Relaxed structures from a DFT study of the aqueous equilibrium [VO2(OH)2]⁻ + H4SiO4 ⇌ [VO2(H3SiO4)(OH)]⁻ + H2O; ligand, in any protonation state: silicate

They can include metastable forms and fragments. Learned potentials proposed many of the starting structures.

A dissolved species (4 H, 7 O, 1 Si and 1 V atoms, charge -1, singlet), relaxed in B3LYP-D4 in a continuum of water:
13
pbc="F F F"
V -0.352 -1.799 -0.349
O 1.69 0.867 0.555
Si 0.239 1.327 -0.069
O -0.655 0.011 -0.379
O 0.389 2.147 -1.479
O -0.47 2.371 0.979
O -1.37 -2.579 0.937
O 1.225 -1.987 0.036
O -0.668 -2.436 -1.81
H 0.802 3.023 -1.468
H 1.875 -0.09 0.475
H -0.499 2.131 1.917
H -2.206 -2.985 0.654

A dissolved species (4 H, 7 O, 1 Si and 1 V atoms, charge -1, singlet), relaxed in B3LYP-D4 in a continuum of water:
13
pbc="F F F"
V -1.645 0.464 0.737
O 1.777 -0.162 0.904
Si 1.175 -0.189 -0.626
O -0.407 0.162 -0.582
O 2.052 0.842 -1.554
O 1.325 -1.658 -1.335
O -0.83 0.374 2.151
O -2.918 -0.831 0.708
O -2.305 1.936 0.546
H 2.209 1.738 -1.219
H 2.211 -1.976 -1.565
H 1.099 -0.067 1.602
H -3.741 -0.633 0.231

A dissolved species (4 H, 7 O, 1 Si and 1 V atoms, charge -1, singlet), relaxed in B3LYP-D4 in a continuum of water:
13
pbc="F F F"
V -1.275 1.012 -1.076
O 0.85 -0.938 2.158
Si 0.715 -0.901 0.524
O -0.724 -0.364 0.005
O 0.89 -2.412 -0.096
O 1.908 0.119 0.046
O 0.085 1.673 -1.689
O -2.232 0.449 -2.265
O -2.215 2.228 -0.108
H 0.387 -1.638 2.642
H 1.677 -2.922 0.147
H 1.634 0.774 -0.625
H -1.7 2.921 0.338

A dissolved species (4 H, 7 O, 1 Si and 1 V atoms, charge -1, singlet), relaxed in B3LYP-D4 in a continuum of water:
13
pbc="F F F"
V -0.168 1.616 -0.985
O -0.34 -2.333 0.172
Si 0.288 -0.967 0.835
O 0.571 0.041 -0.403
O 1.624 -1.323 1.716
O -0.727 -0.267 1.917
O -1.275 2.044 0.137
O 0.988 2.75 -1.118
O -1.013 1.352 -2.572
H -0.528 -3.086 0.751
H 2.276 -1.934 1.34
H -1.178 0.535 1.589
H -0.519 1.571 -3.379

A dissolved species with 12 outer waters (28 H, 19 O, 1 Si and 1 V atoms, charge -1, singlet), relaxed in B3LYP-D4 in a continuum of water:
49
pbc="F F F"
V -0.774 -2.12 1.053
O 1.843 0.303 -0.632
Si 0.557 0.838 0.253
O -0.211 -0.403 0.952
O -0.511 1.614 -0.715
O 1.129 1.89 1.361
O -2.497 -2.12 1.559
O 0.097 -2.919 2.174
O -0.603 -2.832 -0.424
H -0.174 2.421 -1.202
H 1.638 -0.45 -1.276
H 1.462 1.542 2.242
H -3.148 -1.76 0.88
O 1.209 -1.675 -2.221
H 0.628 -2.194 -1.621
H 0.582 -1.275 -2.872
O 1.351 4.56 0.705
H 0.67 5.06 1.18
H 1.268 3.635 1.038
O 3.917 -0.899 0.769
H 4.236 -1.624 0.211
H 3.225 -0.45 0.229
O 2.494 -1.657 3.01
H 3.003 -1.477 2.184
H 1.675 -2.111 2.718
O 1.909 0.896 3.676
H 2.73 1.282 4.016
H 2.127 -0.057 3.485
O -0.752 -0.548 -3.798
H -0.764 -0.808 -4.731
H -1.449 -1.1 -3.368
O -4.067 -1.062 -0.315
H -3.79 -0.114 -0.289
H -3.607 -1.431 -1.102
O -3.313 -2.562 4.141
H -3.05 -2.397 3.204
H -4.281 -2.543 4.13
O -2.454 -2.137 -2.318
H -1.787 -2.458 -1.661
H -2.786 -2.932 -2.763
O 0.62 3.747 -1.857
H 0.876 4.182 -1.01
H 1.447 3.302 -2.16
O 2.895 2.224 -2.39
H 2.603 1.499 -1.792
H 2.925 1.823 -3.271
O -3.207 1.552 -0.174
H -2.247 1.604 -0.397
H -3.644 2.14 -0.807

A dissolved species with 12 outer waters (28 H, 19 O, 1 Si and 1 V atoms, charge -1, singlet), relaxed in B3LYP-D4 in a continuum of water:
49
pbc="F F F"
V 0.073 -2.012 0.514
O 2.082 1.191 -0.424
Si 0.454 1.119 -0.303
O -0.086 -0.409 -0.334
O -0.292 1.889 -1.548
O 0.039 1.889 1.081
O -1.293 -2.209 1.637
O 1.476 -2.045 1.378
O 0.078 -3.182 -0.628
H -0.088 2.861 -1.582
H 2.573 0.522 -0.984
H 0.748 2.096 1.753
H -2.205 -2.402 1.251
O 0.585 4.463 -1.326
H -0.043 5.023 -0.844
H 1.344 4.339 -0.707
O 3.342 -0.637 -1.857
H 3.562 -1.369 -1.224
H 4.193 -0.335 -2.207
O 3.023 -0.125 2.645
H 2.423 -0.778 2.214
H 3.258 -0.527 3.495
O 3.746 -2.624 -0.034
H 2.946 -2.463 0.525
H 4.497 -2.432 0.548
O -2.734 0.836 -2.283
H -3.252 1.508 -2.75
H -1.875 1.274 -2.076
O -3.734 -2.488 0.65
H -3.771 -2.962 -0.214
H -3.855 -1.53 0.425
O -2.385 1.242 2.199
H -2.77 2.06 2.544
H -1.507 1.508 1.834
O -3.934 0.192 0.146
H -3.373 0.595 0.849
H -3.5 0.431 -0.706
O 2.035 2.403 2.757
H 2.429 1.492 2.795
H 1.78 2.618 3.667
O -1.476 -2.884 -2.864
H -1.103 -3.451 -3.555
H -0.874 -2.993 -2.088
O 2.781 3.772 0.276
H 2.574 3.629 1.22
H 2.739 2.856 -0.079
O -3.844 -3.751 -1.812
H -2.992 -3.487 -2.244
H -3.794 -4.715 -1.728
